Relaxed crystal structures

Nb5Sb4 (I4/m), relaxed in PBE:
{"group": "I4/m", "cell": {"a": 10.407, "c": 3.58}, "sites": [["Nb", "2a", 0, 0, 0], ["Nb", "8h", 0.312, 0.3728, 0], ["Sb", "8h", 0.0535, 0.2931, 0]]}

NbSb2 (C2/m), relaxed in PBE:
{"group": "C2/m", "cell": {"a": 10.35, "b": 3.673, "c": 8.418, "beta": 120.06}, "sites": [["Nb", "4i", 0.1515, 0, 0.19], ["Sb", "4i", 0.4051, 0, 0.1118], ["Sb", "4i", 0.149, 0, 0.5357]]}

Nb7Sb (Im-3m), relaxed in PBE:
{"group": "Im-3m", "cell": {"a": 6.655}, "sites": [["Sb", "2a", 0, 0, 0], ["Nb", "6b", 0, 0.5, 0.5], ["Nb", "8c", 0.25, 0.25, 0.25]]}

Nb8Sb (R-3), relaxed in PBE:
{"group": "R-3", "cell": {"a": 8.141, "c": 8.679}, "sites": [["Sb", "3a", 0, 0, 0], ["Nb", "6c", 0, 0, 0.3351], ["Nb", "18f", 0.3414, 0.0008, 0.1147]]}

Nb7Sb (P4/mmm), relaxed in PBE:
{"group": "P4/mmm", "cell": {"a": 4.741, "c": 6.611}, "sites": [["Sb", "1a", 0, 0, 0], ["Nb", "1b", 0, 0, 0.5], ["Nb", "1c", 0.5, 0.5, 0], ["Nb", "1d", 0.5, 0.5, 0.5], ["Nb", "4i", 0, 0.5, 0.2632]]}

Nb13Sb3 (Fm-3), relaxed in PBE:
{"group": "Fm-3", "cell": {"a": 10.594}, "sites": [["Nb", "4a", 0, 0, 0], ["Sb", "4b", 0.5, 0.5, 0.5], ["Sb", "8c", 0.25, 0.25, 0.25], ["Nb", "48h", 0, 0.2491, 0.1237]]}

NbSb (P63/mmc), relaxed in PBE:
{"group": "P6_3/mmc", "cell": {"a": 3.569, "c": 7.711}, "sites": [["Nb", "2a", 0, 0, 0], ["Sb", "2c", "1/3", "2/3", 0.25]]}
